Relaxed surfaces of ZrGa2 (Cmmm)

Miller indices refer to the conventional cell with roughly a = 12.9 Å, b = 4.0 Å, c = 4.1 Å. A slab's termination, or an adsorbate's site, needn't be the most stable one. Unless it was free, the lattice is the bulk crystal's, which may come from another functional.

A (100) slab (8 Ga and 4 Zr atoms), relaxed in r2SCAN:
12
Lattice="3.9805 0 0 0 4.131 0 0 0 26.0824" pbc="T T F"
Ga 0 2.065 7.619
Zr 1.99 0 7.926
Ga 0 0 9.817
Ga 1.99 2.065 9.819
Zr 1.99 0 11.764
Ga 0 2.065 12.097
Ga 1.99 2.065 13.985
Zr 0 0 14.318
Ga 1.99 0 16.265
Ga 0 2.065 16.264
Zr 0 0 18.156
Ga 1.99 2.065 18.463

A (100) slab with H added as an adsorbate (16 Ga, 1 H and 8 Zr atoms), relaxed in r2SCAN with the first 16 atoms held:
25
Lattice="3.9805 4.131 0 -3.9805 4.131 0 0 0 26.0824" pbc="T T F"
Ga 0 2.065 6.369
Ga 0 6.196 6.369
Zr -1.99 4.131 6.676
Zr 1.99 4.131 6.676
Ga 0 0 8.567
Ga -1.99 2.065 8.569
Ga 1.99 2.065 8.569
Ga 0 4.131 8.567
Zr -1.99 4.131 10.514
Zr 1.99 4.131 10.514
Ga 0 2.065 10.847
Ga 0 6.196 10.847
Ga -1.99 2.065 12.735
Ga 1.99 2.065 12.735
Zr 0 0 13.068
Zr 0 4.131 13.068
Ga 0.061 2.063 15.025
Ga -1.99 4.053 15.019
Ga 1.99 4.189 14.978
Ga -0.061 6.194 15.025
Zr 0.073 4.131 16.945
Zr 3.907 4.131 16.946
Ga -1.99 2.143 17.178
Ga -1.991 5.985 17.344
H 1.99 3.577 17.817

A (100) slab with H added as an adsorbate (16 Ga, 1 H and 8 Zr atoms), relaxed in r2SCAN with the first 16 atoms held:
25
Lattice="3.9805 4.131 0 -3.9805 4.131 0 0 0 26.0824" pbc="T T F"
Ga 0 2.065 6.369
Ga 0 6.196 6.369
Zr -1.99 4.131 6.676
Zr 1.99 4.131 6.676
Ga 0 0 8.567
Ga -1.99 2.065 8.569
Ga 1.99 2.065 8.569
Ga 0 4.131 8.567
Zr -1.99 4.131 10.514
Zr 1.99 4.131 10.514
Ga 0 2.065 10.847
Ga 0 6.196 10.847
Ga -1.99 2.065 12.735
Ga 1.99 2.065 12.735
Zr 0 0 13.068
Zr 0 4.131 13.068
Ga 0.076 2.065 14.952
Ga -1.992 4.056 15.036
Ga 1.988 4.206 15.036
Ga -0.066 6.196 15.007
Zr 0.001 0.092 16.952
Zr 0.001 4.039 16.952
Ga -1.902 6.196 17.168
Ga 1.76 6.196 17.379
H -0.487 2.065 17.777

A (100) slab with H added as an adsorbate (16 Ga, 1 H and 8 Zr atoms), relaxed in r2SCAN with the first 16 atoms held:
25
Lattice="3.9805 4.131 0 -3.9805 4.131 0 0 0 26.0824" pbc="T T F"
Ga 0 2.065 6.369
Ga 0 6.196 6.369
Zr -1.99 4.131 6.676
Zr 1.99 4.131 6.676
Ga 0 0 8.567
Ga -1.99 2.065 8.569
Ga 1.99 2.065 8.569
Ga 0 4.131 8.567
Zr -1.99 4.131 10.514
Zr 1.99 4.131 10.514
Ga 0 2.065 10.847
Ga 0 6.196 10.847
Ga -1.99 2.065 12.735
Ga 1.99 2.065 12.735
Zr 0 0 13.068
Zr 0 4.131 13.068
Ga 0 2.066 15.024
Ga -1.99 4.131 14.992
Ga 1.991 4.131 15.03
Ga 0 6.196 15.024
Zr -3.902 4.131 16.96
Zr -0.078 4.131 16.96
Ga 1.991 2.184 17.23
Ga 1.991 6.078 17.23
H -1.99 4.131 17.948

A (100) slab with H added as an adsorbate (16 Ga, 1 H and 8 Zr atoms), relaxed in r2SCAN with the first 16 atoms held:
25
Lattice="3.9805 4.131 0 -3.9805 4.131 0 0 0 26.0824" pbc="T T F"
Ga 0 2.065 6.369
Ga 0 6.196 6.369
Zr -1.99 4.131 6.676
Zr 1.99 4.131 6.676
Ga 0 0 8.567
Ga -1.99 2.065 8.569
Ga 1.99 2.065 8.569
Ga 0 4.131 8.567
Zr -1.99 4.131 10.514
Zr 1.99 4.131 10.514
Ga 0 2.065 10.847
Ga 0 6.196 10.847
Ga -1.99 2.065 12.735
Ga 1.99 2.065 12.735
Zr 0 0 13.068
Zr 0 4.131 13.068
Ga 0 2.056 15.024
Ga -2.002 4.131 15.03
Ga 2.002 4.131 15.03
Ga 0 6.206 15.024
Zr 0 4.131 16.899
Zr 0 0 17.044
Ga -1.99 2.065 17.207
Ga 1.99 2.065 17.207
H 0 0 18.922

A (100) slab with N added as an adsorbate (16 Ga, 1 N and 8 Zr atoms), relaxed in r2SCAN with the first 16 atoms held:
25
Lattice="3.9805 4.131 0 -3.9805 4.131 0 0 0 26.0824" pbc="T T F"
Ga 0 2.065 6.369
Ga 0 6.196 6.369
Zr -1.99 4.131 6.676
Zr 1.99 4.131 6.676
Ga 0 0 8.567
Ga -1.99 2.065 8.569
Ga 1.99 2.065 8.569
Ga 0 4.131 8.567
Zr -1.99 4.131 10.514
Zr 1.99 4.131 10.514
Ga 0 2.065 10.847
Ga 0 6.196 10.847
Ga -1.99 2.065 12.735
Ga 1.99 2.065 12.735
Zr 0 0 13.068
Zr 0 4.131 13.068
Ga 0 2.065 14.91
Ga 0 6.196 14.939
Ga -1.99 4.131 15.048
Ga 1.99 4.131 15.048
Zr 0 4.157 16.971
Zr 0 8.233 16.971
N 0 2.064 17.482
Ga -1.948 6.195 17.496
Ga 1.948 6.195 17.496

A (100) slab with N added as an adsorbate (16 Ga, 1 N and 8 Zr atoms), relaxed in r2SCAN with the first 16 atoms held:
25
Lattice="3.9805 4.131 0 -3.9805 4.131 0 0 0 26.0824" pbc="T T F"
Ga 0 2.065 6.369
Ga 0 6.196 6.369
Zr -1.99 4.131 6.676
Zr 1.99 4.131 6.676
Ga 0 0 8.567
Ga -1.99 2.065 8.569
Ga 1.99 2.065 8.569
Ga 0 4.131 8.567
Zr -1.99 4.131 10.514
Zr 1.99 4.131 10.514
Ga 0 2.065 10.847
Ga 0 6.196 10.847
Ga -1.99 2.065 12.735
Ga 1.99 2.065 12.735
Zr 0 0 13.068
Zr 0 4.131 13.068
Ga -1.99 4.27 14.922
Ga -0.15 2.026 15.076
Ga 1.99 4.062 15.066
Ga 0.15 6.157 15.076
Ga 1.99 2.234 16.998
Zr -3.719 4.022 17.074
Zr -0.262 4.022 17.074
Ga 1.99 5.765 17.7
N -1.99 3.514 18.073

A (100) slab (16 Ga and 8 Zr atoms), relaxed in r2SCAN with the first 16 atoms held:
24
Lattice="3.9805 4.131 0 -3.9805 4.131 0 0 0 26.0824" pbc="T T F"
Ga 0 2.065 6.369
Ga 0 6.196 6.369
Zr -1.99 4.131 6.676
Zr 1.99 4.131 6.676
Ga 0 0 8.567
Ga -1.99 2.065 8.569
Ga 1.99 2.065 8.569
Ga 0 4.131 8.567
Zr -1.99 4.131 10.514
Zr 1.99 4.131 10.514
Ga 0 2.065 10.847
Ga 0 6.196 10.847
Ga -1.99 2.065 12.735
Ga 1.99 2.065 12.735
Zr 0 0 13.068
Zr 0 4.131 13.068
Ga -0.001 2.062 15.016
Ga -1.99 4.13 15.022
Ga 1.99 4.124 15.019
Ga 0.001 6.193 15.016
Zr 0.002 4.125 16.911
Zr -0.002 8.256 16.911
Ga -1.99 6.188 17.237
Ga 1.99 6.191 17.238
